Relaxed structures from a DFT study of Bi on N's site at the coherent twin boundary on (111) in BN (F-43m)

They can include metastable forms and reference structures, such as a clean host or a free molecule. Learned potentials proposed many of the starting structures, and made any amorphous part.

A guest at one site (B192BiN191), relaxed in r2SCAN:
384
Lattice="7.6573 -4.4209 0 0 8.8419 0 0 0 33.382" pbc="T T T"
N 3.828 -2.21 1.521
N 6.381 -2.211 1.521
N 0 0 1.522
N 2.552 0 1.521
N 5.104 0 1.521
N 1.276 2.21 1.521
N 3.829 2.211 1.521
N 6.381 2.21 1.521
N 0 4.42 1.521
N 2.552 4.421 1.521
N 5.105 4.421 1.521
N 1.276 6.631 1.521
B 5.104 -2.947 2.039
B 1.276 -0.737 2.04
B 3.828 -0.737 2.039
B 6.381 -0.738 2.039
B 0 1.473 2.04
B 2.553 1.474 2.039
B 5.105 1.474 2.039
B 1.276 3.683 2.039
B 3.829 3.684 2.039
B 6.381 3.684 2.04
B 0 5.894 2.039
B 2.552 5.894 2.039
N 5.103 -2.947 3.597
N 1.276 -0.737 3.598
N 3.828 -0.736 3.597
N 6.38 -0.738 3.597
N 0 1.474 3.598
N 2.554 1.474 3.597
N 5.106 1.473 3.597
N 1.276 3.683 3.597
N 3.829 3.685 3.597
N 6.38 3.684 3.598
N 0 5.892 3.597
N 2.551 5.894 3.597
B 6.379 -3.684 4.115
B 2.552 -1.474 4.116
B 5.102 -1.473 4.115
B 1.277 0.737 4.115
B 3.83 0.738 4.115
B 6.381 0.734 4.115
B 0 2.947 4.116
B 2.554 2.948 4.115
B 5.104 2.947 4.116
B 1.276 5.155 4.115
B 3.826 5.159 4.115
B 0 7.366 4.115
N 6.377 -3.682 5.671
N 2.553 -1.474 5.675
N 5.1 -1.472 5.674
N 1.279 0.739 5.671
N 3.832 0.739 5.674
N 6.381 0.732 5.674
N 0 2.948 5.675
N 2.556 2.949 5.674
N 5.104 2.947 5.675
N 1.276 5.153 5.674
N 3.824 5.16 5.674
N 0 7.364 5.671
B 3.826 -2.21 6.197
B 6.374 -2.207 6.188
B 0 0 6.184
B 2.559 0.004 6.188
B 5.104 0 6.196
B 1.283 2.214 6.188
B 3.83 2.211 6.197
B 6.381 2.202 6.188
B 0 4.418 6.197
B 2.552 4.421 6.196
B 5.097 4.425 6.188
B 1.276 6.623 6.188
N 6.37 -2.2 7.741
N 0 0 7.729
N 2.567 0.004 7.741
N 1.287 2.221 7.741
N 6.377 2.195 7.741
N 5.09 4.425 7.741
N 1.28 6.616 7.741
N 3.828 -2.21 7.764
N 5.104 0 7.763
N 3.829 2.21 7.764
N 0 4.42 7.764
N 2.552 4.421 7.763
B 1.313 -0.759 8.233
B 0 1.517 8.233
B 6.343 3.662 8.233
B 5.102 -2.946 8.283
B 3.834 -0.737 8.287
B 6.378 -0.732 8.287
B 2.554 1.475 8.283
B 5.101 1.468 8.287
B 1.279 3.689 8.287
B 3.822 3.684 8.287
B 0 5.892 8.283
B 2.555 5.889 8.287
N 1.326 -0.766 9.769
N 0 1.531 9.769
N 6.331 3.655 9.769
N 5.1 -2.945 9.873
N 3.837 -0.736 9.872
N 6.376 -0.73 9.872
N 2.557 1.476 9.873
N 5.101 1.466 9.872
N 1.28 3.691 9.872
N 3.82 3.684 9.872
N 0 5.889 9.873
N 2.556 5.887 9.872
B 0 0 10.017
B 3.823 -2.207 10.408
B 6.364 -2.194 10.391
B 2.575 0.005 10.391
B 5.104 0 10.407
B 1.292 2.227 10.391
B 3.834 2.213 10.408
B 6.374 2.188 10.391
B 0 4.414 10.408
B 2.552 4.421 10.407
B 5.082 4.426 10.391
B 1.282 6.609 10.391
N 3.816 -2.204 11.983
N 6.313 -2.121 11.993
Bi 0 0 11.985
N 2.664 0.014 11.993
N 5.104 0 11.986
N 6.337 2.106 11.993
N 3.841 2.217 11.983
N 1.344 2.3 11.993
N 0 4.406 11.983
N 2.552 4.421 11.986
N 4.993 4.435 11.993
N 1.32 6.527 11.993
B 2.565 -1.482 12.521
B 5.071 -1.43 12.512
B 3.883 0.743 12.512
B 6.359 0.686 12.512
B 5.091 2.939 12.521
B 0 2.962 12.521
B 2.585 2.991 12.512
B 1.297 5.107 12.512
B 3.773 5.164 12.512
B 6.059 -3.499 12.656
B 1.598 0.922 12.656
B 0 6.996 12.656
N 2.55 -1.473 14.092
N 5.088 -1.462 14.102
N 3.847 0.745 14.102
N 6.379 0.716 14.102
N 0 2.945 14.092
N 5.107 2.948 14.092
N 2.569 2.959 14.102
N 1.278 5.137 14.102
N 3.81 5.166 14.102
N 6.31 -3.644 14.184
N 1.346 0.777 14.184
N 0 7.287 14.184
B 1.291 -0.746 14.641
B 3.828 -0.727 14.622
B 6.372 -0.743 14.622
B 0 1.491 14.641
B 5.113 1.469 14.622
B 1.284 3.678 14.622
B 3.829 3.694 14.622
B 6.366 3.675 14.641
B 2.543 5.89 14.622
B 5.067 -2.926 14.674
B 2.589 1.495 14.674
B 0 5.852 14.674
N 5.081 -2.934 16.219
N 1.279 -0.739 16.197
N 3.824 -0.732 16.189
N 6.379 -0.743 16.189
N 0 1.477 16.197
N 2.575 1.487 16.219
N 5.111 1.475 16.189
N 1.278 3.678 16.189
N 3.833 3.689 16.189
N 6.377 3.682 16.197
N 0 5.868 16.219
N 2.546 5.896 16.189
B 3.817 -2.204 16.722
B 6.374 -2.208 16.718
B 0 0 16.71
B 2.557 0.004 16.718
B 5.104 0 16.708
B 1.282 2.213 16.718
B 3.84 2.217 16.722
B 6.382 2.204 16.718
B 0 4.407 16.722
B 2.552 4.421 16.708
B 5.099 4.425 16.718
B 1.275 6.624 16.718
N 3.821 -2.207 18.278
N 6.379 -2.21 18.276
N 0 0 18.271
N 2.553 0.001 18.276
N 5.104 0 18.27
N 1.277 2.211 18.276
N 3.835 2.214 18.278
N 6.381 2.209 18.276
N 0 4.413 18.278
N 2.552 4.421 18.27
N 5.104 4.422 18.276
N 1.276 6.63 18.276
B 6.38 -3.684 18.792
B 2.55 -1.473 18.796
B 5.102 -1.473 18.792
B 1.276 0.737 18.792
B 3.83 0.738 18.792
B 6.381 0.734 18.792
B 0 2.945 18.796
B 2.554 2.948 18.792
B 5.107 2.948 18.796
B 1.276 5.155 18.792
B 3.826 5.159 18.792
B 0 7.368 18.792
N 6.381 -3.684 20.351
N 2.551 -1.473 20.353
N 5.104 -1.473 20.351
N 1.276 0.737 20.351
N 3.829 0.737 20.351
N 6.381 0.736 20.351
N 0 2.946 20.353
N 2.553 2.948 20.351
N 5.106 2.948 20.353
N 1.276 5.157 20.351
N 3.827 5.158 20.351
N 0 7.368 20.351
B 5.104 -2.947 20.868
B 1.275 -0.737 20.87
B 3.828 -0.737 20.869
B 6.381 -0.738 20.869
B 0 1.473 20.87
B 2.552 1.474 20.868
B 5.105 1.473 20.869
B 1.276 3.683 20.869
B 3.829 3.684 20.869
B 6.381 3.684 20.87
B 0 5.894 20.868
B 2.552 5.894 20.869
N 5.104 -2.947 22.427
N 1.275 -0.737 22.428
N 3.828 -0.737 22.428
N 6.381 -0.737 22.428
N 0 1.473 22.428
N 2.552 1.473 22.427
N 5.105 1.473 22.428
N 1.276 3.684 22.428
N 3.828 3.684 22.428
N 6.381 3.684 22.428
N 0 5.894 22.427
N 2.552 5.894 22.428
B 3.828 -2.211 22.945
B 6.381 -2.211 22.945
B 0 0 22.946
B 2.552 0 22.945
B 5.104 0 22.945
B 1.276 2.21 22.945
B 3.828 2.21 22.945
B 6.381 2.21 22.945
B 0 4.421 22.945
B 2.552 4.421 22.945
B 5.105 4.421 22.945
B 1.276 6.631 22.945
N 3.828 -2.211 24.503
N 6.381 -2.211 24.503
N 0 0 24.503
N 2.552 0 24.503
N 5.104 0 24.503
N 1.276 2.21 24.503
N 3.828 2.21 24.503
N 6.381 2.21 24.503
N 0 4.421 24.503
N 2.552 4.421 24.503
N 5.104 4.421 24.503
N 1.276 6.631 24.503
B 6.381 -3.684 25.026
B 2.552 -1.474 25.026
B 5.104 -1.474 25.026
B 1.276 0.737 25.026
B 3.828 0.737 25.026
B 6.381 0.737 25.026
B 0 2.947 25.026
B 2.552 2.947 25.026
B 5.105 2.947 25.026
B 1.276 5.158 25.026
B 3.828 5.158 25.026
B 0 7.368 25.026
N 6.381 -3.684 26.597
N 2.552 -1.474 26.596
N 5.104 -1.474 26.596
N 1.276 0.737 26.597
N 3.828 0.737 26.596
N 6.381 0.737 26.596
N 0 2.947 26.596
N 2.552 2.947 26.596
N 5.104 2.947 26.596
N 1.276 5.158 26.596
N 3.828 5.158 26.596
N 0 7.368 26.597
B 3.828 -2.211 27.117
B 6.381 -2.211 27.117
B 0 0 27.117
B 2.552 0 27.117
B 5.104 0 27.117
B 1.276 2.21 27.117
B 3.828 2.21 27.117
B 6.381 2.21 27.117
B 0 4.421 27.117
B 2.552 4.421 27.117
B 5.104 4.421 27.117
B 1.276 6.631 27.117
N 3.828 -2.211 28.674
N 6.381 -2.211 28.674
N 0 0 28.674
N 2.552 0 28.674
N 5.104 0 28.674
N 1.276 2.21 28.674
N 3.828 2.21 28.674
N 6.381 2.21 28.674
N 0 4.421 28.674
N 2.552 4.421 28.674
N 5.104 4.421 28.674
N 1.276 6.631 28.674
B 5.104 -2.947 29.193
B 1.276 -0.737 29.193
B 3.828 -0.737 29.193
B 6.381 -0.737 29.193
B 0 1.473 29.193
B 2.552 1.473 29.193
B 5.105 1.473 29.193
B 1.276 3.684 29.193
B 3.828 3.684 29.193
B 6.381 3.684 29.193
B 0 5.894 29.193
B 2.552 5.894 29.193
N 5.104 -2.947 30.751
N 1.276 -0.737 30.751
N 3.828 -0.737 30.751
N 6.381 -0.737 30.751
N 0 1.473 30.751
N 2.552 1.473 30.751
N 5.105 1.473 30.751
N 1.276 3.684 30.751
N 3.828 3.684 30.751
N 6.381 3.684 30.751
N 0 5.894 30.751
N 2.552 5.894 30.751
B 6.381 -3.684 31.269
B 2.552 -1.474 31.269
B 5.104 -1.474 31.269
B 1.276 0.737 31.269
B 3.828 0.737 31.269
B 6.381 0.737 31.269
B 0 2.947 31.269
B 2.552 2.947 31.269
B 5.105 2.947 31.269
B 1.276 5.158 31.269
B 3.828 5.158 31.269
B 0 7.368 31.269
N 6.381 -3.684 32.827
N 2.552 -1.474 32.827
N 5.104 -1.474 32.827
N 1.276 0.737 32.827
N 3.828 0.737 32.827
N 6.381 0.737 32.827
N 0 2.947 32.827
N 2.552 2.947 32.827
N 5.105 2.947 32.827
N 1.276 5.158 32.827
N 3.828 5.158 32.827
N 0 7.368 32.827
B 3.828 -2.211 33.345
B 6.381 -2.211 33.345
B 0 0 33.345
B 2.552 0 33.345
B 5.104 0 33.345
B 1.276 2.21 33.345
B 3.828 2.21 33.345
B 6.381 2.21 33.345
B 0 4.421 33.345
B 2.552 4.421 33.345
B 5.105 4.421 33.345
B 1.276 6.631 33.345

A guest at one site (B192BiN191), relaxed in r2SCAN:
384
Lattice="7.6573 -4.4209 0 0 8.8419 0 0 0 33.382" pbc="T T T"
N 6.359 -2.198 1.48
N 2.561 -0.005 1.489
N 5.104 0.004 1.512
N 7.655 -0.004 1.512
N 1.277 2.219 1.489
N 3.851 2.223 1.48
N 6.386 2.21 1.512
N 2.555 4.417 1.512
N 5.107 4.425 1.512
N 7.65 4.416 1.489
N 1.277 6.605 1.48
N 3.825 6.631 1.512
B 5.098 -2.943 2.029
B 7.622 -2.927 1.98
B 3.829 -0.737 2.03
B 6.374 -0.733 2.029
B 2.589 1.494 1.98
B 5.112 1.478 2.029
B 1.277 3.683 2.03
B 3.836 3.688 2.029
B 6.382 3.684 2.03
B 0.001 5.886 2.029
B 2.552 5.886 2.029
B 1.277 8.063 1.98
N 7.607 -2.918 3.5
N 2.604 1.503 3.5
N 1.277 8.046 3.5
N 3.832 -0.739 3.608
N 6.375 -0.731 3.603
N 5.114 1.476 3.603
N 7.656 1.465 3.603
N 1.277 3.688 3.608
N 3.835 3.69 3.603
N 6.378 3.682 3.608
N 2.555 5.886 3.603
N 5.097 5.897 3.603
B 1.277 0.737 3.737
B 5.109 -1.476 4.138
B 7.649 -1.451 4.12
B 3.853 0.733 4.12
B 6.382 0.737 4.133
B 5.102 2.945 4.138
B 7.642 2.929 4.12
B 2.561 2.97 4.12
B 1.277 5.162 4.138
B 3.829 5.158 4.133
B 6.358 5.153 4.12
B 2.568 7.35 4.12
N 5.117 -1.481 5.714
N 7.613 -1.37 5.723
Bi 1.277 0.737 5.707
N 3.942 0.724 5.723
N 6.382 0.737 5.714
N 5.093 2.94 5.714
N 7.59 2.856 5.723
N 2.598 3.051 5.723
N 6.269 5.145 5.723
N 1.277 5.171 5.714
N 3.829 5.157 5.714
N 2.62 7.277 5.723
B 5.161 -0.007 6.241
B 7.636 0.051 6.241
B 6.348 2.166 6.241
B 5.05 4.414 6.241
B 2.575 4.472 6.241
B 3.862 6.586 6.241
B 6.367 -2.202 6.252
B 3.843 2.219 6.252
B 1.277 6.615 6.252
B 2.874 -0.186 6.381
B 1.277 2.581 6.381
B 7.337 4.235 6.381
N 6.383 -2.212 7.822
N 5.124 -0.009 7.831
N 7.656 0.02 7.831
N 3.827 2.209 7.822
N 6.365 2.198 7.831
N 2.555 4.441 7.831
N 5.087 4.412 7.831
N 1.277 6.633 7.822
N 3.846 6.619 7.831
N 2.623 -0.041 7.908
N 1.277 2.291 7.908
N 7.588 4.38 7.908
B 7.643 -2.939 8.372
B 3.866 -0.758 8.406
B 6.391 -0.731 8.356
B 2.568 1.482 8.372
B 5.106 1.463 8.356
B 7.648 1.478 8.356
B 1.277 3.726 8.406
B 3.82 3.69 8.356
B 6.345 3.663 8.406
B 2.562 5.899 8.356
B 5.105 5.884 8.356
B 1.277 8.088 8.372
N 7.655 -2.946 9.941
N 6.389 -0.737 9.936
N 2.555 1.475 9.941
N 5.102 1.467 9.936
N 7.654 1.48 9.936
N 3.822 3.684 9.936
N 2.556 5.901 9.936
N 5.109 5.888 9.936
N 1.277 8.102 9.941
N 3.851 -0.75 9.963
N 1.277 3.709 9.963
N 6.36 3.671 9.963
B 6.382 -2.211 10.46
B 2.559 -0.004 10.464
B 5.114 -0.004 10.468
B 1.277 2.217 10.463
B 3.829 2.21 10.46
B 6.374 2.205 10.468
B -0.001 4.43 10.468
B 2.554 4.43 10.468
B 5.097 4.417 10.468
B 7.652 4.417 10.463
B 1.277 6.632 10.46
B 3.836 6.626 10.468
N 6.381 -2.211 12.019
N 2.554 -0.001 12.02
N 5.109 0 12.025
N 7.655 0.003 12.025
N 1.277 2.211 12.02
N 3.829 2.21 12.019
N 6.38 2.207 12.025
N 2.555 4.424 12.025
N 5.101 4.421 12.025
N 1.277 6.631 12.019
N 3.831 6.627 12.025
N -0.001 8.841 12.02
B 6.38 -3.684 12.539
B 5.106 -1.474 12.541
B 1.277 0.737 12.538
B 3.831 0.737 12.539
B 6.381 0.737 12.546
B 0 2.948 12.539
B 2.554 2.948 12.539
B 5.104 2.946 12.541
B 1.277 5.159 12.541
B 3.829 5.157 12.546
B 0 7.367 12.539
B 2.554 7.367 12.539
N 6.381 -3.684 14.098
N 2.553 -1.474 14.098
N 5.106 -1.474 14.099
N 1.277 0.737 14.097
N 3.829 0.737 14.098
N 6.381 0.737 14.102
N 0 2.947 14.098
N 2.553 2.947 14.098
N 5.105 2.947 14.099
N 1.277 5.158 14.099
N 3.829 5.157 14.102
N 0 7.368 14.098
B 5.105 -2.948 14.618
B 1.277 -0.737 14.616
B 3.829 -0.737 14.616
B 6.382 -0.737 14.618
B 0 1.473 14.616
B 2.553 1.473 14.616
B 5.105 1.473 14.618
B 1.277 3.684 14.616
B 3.829 3.684 14.618
B 6.381 3.684 14.616
B 0 5.894 14.618
B 2.553 5.894 14.618
N 5.106 -2.948 16.175
N 1.277 -0.737 16.174
N 3.829 -0.737 16.175
N 6.382 -0.737 16.175
N 0.001 1.473 16.174
N 2.553 1.473 16.174
N 5.105 1.473 16.175
N 1.277 3.684 16.175
N 3.829 3.684 16.175
N 6.381 3.684 16.175
N 0.001 5.895 16.175
N 2.553 5.895 16.175
B 3.829 -2.211 16.693
B 6.382 -2.211 16.693
B 0 0 16.693
B 2.553 0 16.693
B 5.105 0 16.693
B 1.277 2.21 16.693
B 3.829 2.21 16.693
B 6.381 2.21 16.693
B 0.001 4.421 16.693
B 2.553 4.421 16.693
B 5.105 4.421 16.693
B 1.277 6.631 16.693
N 3.829 -2.211 18.251
N 6.382 -2.211 18.251
N 0 0 18.251
N 2.553 0 18.251
N 5.105 0 18.251
N 1.277 2.21 18.251
N 3.829 2.21 18.251
N 6.381 2.21 18.251
N 0 4.421 18.251
N 2.553 4.421 18.251
N 5.105 4.421 18.251
N 1.277 6.631 18.251
B 6.382 -3.684 18.769
B 2.553 -1.474 18.769
B 5.105 -1.474 18.769
B 1.277 0.737 18.769
B 3.829 0.737 18.769
B 6.381 0.737 18.769
B 0 2.947 18.769
B 2.553 2.947 18.769
B 5.105 2.947 18.769
B 1.277 5.158 18.769
B 3.829 5.157 18.769
B 0 7.368 18.769
N 6.381 -3.684 20.328
N 2.553 -1.474 20.328
N 5.105 -1.474 20.328
N 1.277 0.737 20.327
N 3.829 0.737 20.328
N 6.381 0.737 20.328
N 0 2.947 20.328
N 2.553 2.947 20.328
N 5.105 2.947 20.328
N 1.277 5.158 20.328
N 3.829 5.158 20.328
N 0 7.368 20.328
B 5.105 -2.948 20.846
B 1.277 -0.737 20.846
B 3.829 -0.737 20.846
B 6.381 -0.737 20.846
B 0 1.473 20.846
B 2.553 1.473 20.846
B 5.105 1.473 20.846
B 1.277 3.684 20.846
B 3.829 3.684 20.846
B 6.381 3.684 20.846
B 0 5.894 20.846
B 2.553 5.894 20.846
N 5.105 -2.948 22.404
N 1.277 -0.737 22.404
N 3.829 -0.737 22.404
N 6.381 -0.737 22.404
N 0 1.473 22.404
N 2.553 1.473 22.404
N 5.105 1.473 22.404
N 1.277 3.684 22.404
N 3.829 3.684 22.404
N 6.381 3.684 22.404
N 0 5.894 22.404
N 2.553 5.894 22.404
B 3.829 -2.211 22.922
B 6.381 -2.211 22.922
B 0 0 22.922
B 2.553 0 22.922
B 5.105 0 22.922
B 1.277 2.21 22.922
B 3.829 2.21 22.922
B 6.381 2.21 22.922
B 0 4.421 22.922
B 2.553 4.421 22.922
B 5.105 4.421 22.922
B 1.277 6.631 22.922
N 3.829 -2.211 24.48
N 6.381 -2.211 24.479
N 0 0 24.479
N 2.553 0 24.479
N 5.105 0 24.48
N 1.277 2.21 24.479
N 3.829 2.21 24.48
N 6.381 2.21 24.48
N 0 4.421 24.48
N 2.553 4.421 24.48
N 5.105 4.421 24.48
N 1.277 6.631 24.48
B 6.381 -3.684 25.002
B 2.553 -1.474 25.002
B 5.105 -1.474 25.002
B 1.277 0.737 25.002
B 3.829 0.737 25.002
B 6.381 0.737 25.002
B 0 2.947 25.002
B 2.553 2.947 25.002
B 5.105 2.947 25.002
B 1.277 5.158 25.002
B 3.829 5.158 25.002
B 0 7.368 25.002
N 6.381 -3.684 26.573
N 2.553 -1.474 26.573
N 5.105 -1.474 26.573
N 1.277 0.737 26.573
N 3.829 0.737 26.573
N 6.381 0.737 26.573
N 0 2.947 26.573
N 2.553 2.947 26.573
N 5.105 2.947 26.573
N 1.277 5.157 26.573
N 3.829 5.158 26.573
N 0 7.368 26.573
B 3.829 -2.211 27.094
B 6.381 -2.211 27.094
B 0.001 0 27.094
B 2.553 0 27.094
B 5.105 0 27.094
B 1.277 2.21 27.094
B 3.829 2.21 27.094
B 6.382 2.21 27.094
B 0 4.421 27.094
B 2.553 4.421 27.094
B 5.105 4.421 27.094
B 1.277 6.631 27.094
N 3.829 -2.211 28.651
N 6.381 -2.21 28.651
N 0.001 0 28.651
N 2.553 0 28.651
N 5.105 0 28.651
N 1.277 2.21 28.651
N 3.829 2.21 28.651
N 6.382 2.21 28.651
N 0 4.42 28.651
N 2.553 4.42 28.651
N 5.105 4.421 28.651
N 1.277 6.631 28.651
B 5.105 -2.947 29.17
B 1.277 -0.737 29.169
B 3.828 -0.737 29.169
B 6.381 -0.737 29.17
B 0 1.474 29.169
B 2.553 1.474 29.169
B 5.106 1.474 29.17
B 1.277 3.683 29.169
B 3.83 3.684 29.17
B 6.382 3.684 29.169
B 0 5.894 29.17
B 2.553 5.894 29.17
N 5.104 -2.947 30.728
N 1.277 -0.738 30.728
N 3.828 -0.736 30.726
N 6.38 -0.736 30.728
N 0 1.474 30.728
N 2.553 1.474 30.728
N 5.107 1.474 30.728
N 1.277 3.682 30.726
N 3.83 3.685 30.728
N 6.383 3.685 30.726
N 0 5.893 30.728
N 2.553 5.893 30.728
B 6.38 -3.684 31.245
B 5.102 -1.472 31.245
B 7.657 -1.473 31.245
B 1.277 0.737 31.246
B 3.83 0.737 31.245
B 6.381 0.737 31.248
B 2.554 2.948 31.245
B 5.109 2.949 31.245
B 1.277 5.153 31.245
B 3.829 5.158 31.248
B 0 7.367 31.245
B 2.553 7.367 31.245
N 6.378 -3.682 32.802
N 5.098 -1.47 32.802
N 7.654 -1.472 32.802
N 1.277 0.737 32.804
N 3.832 0.739 32.802
N 6.381 0.737 32.81
N 2.556 2.949 32.802
N 5.112 2.951 32.802
N 1.277 5.15 32.802
N 3.829 5.158 32.81
N 0.001 7.364 32.802
N 2.553 7.364 32.802
B 6.37 -2.204 33.314
B 2.556 -0.002 33.319
B 5.103 0.002 33.327
B 1.277 2.214 33.319
B 3.841 2.217 33.314
B 6.384 2.211 33.327
B -0.001 4.418 33.327
B 2.554 4.418 33.327
B 5.107 4.423 33.327
B 7.654 4.419 33.319
B 1.277 6.618 33.314
B 3.826 6.632 33.327
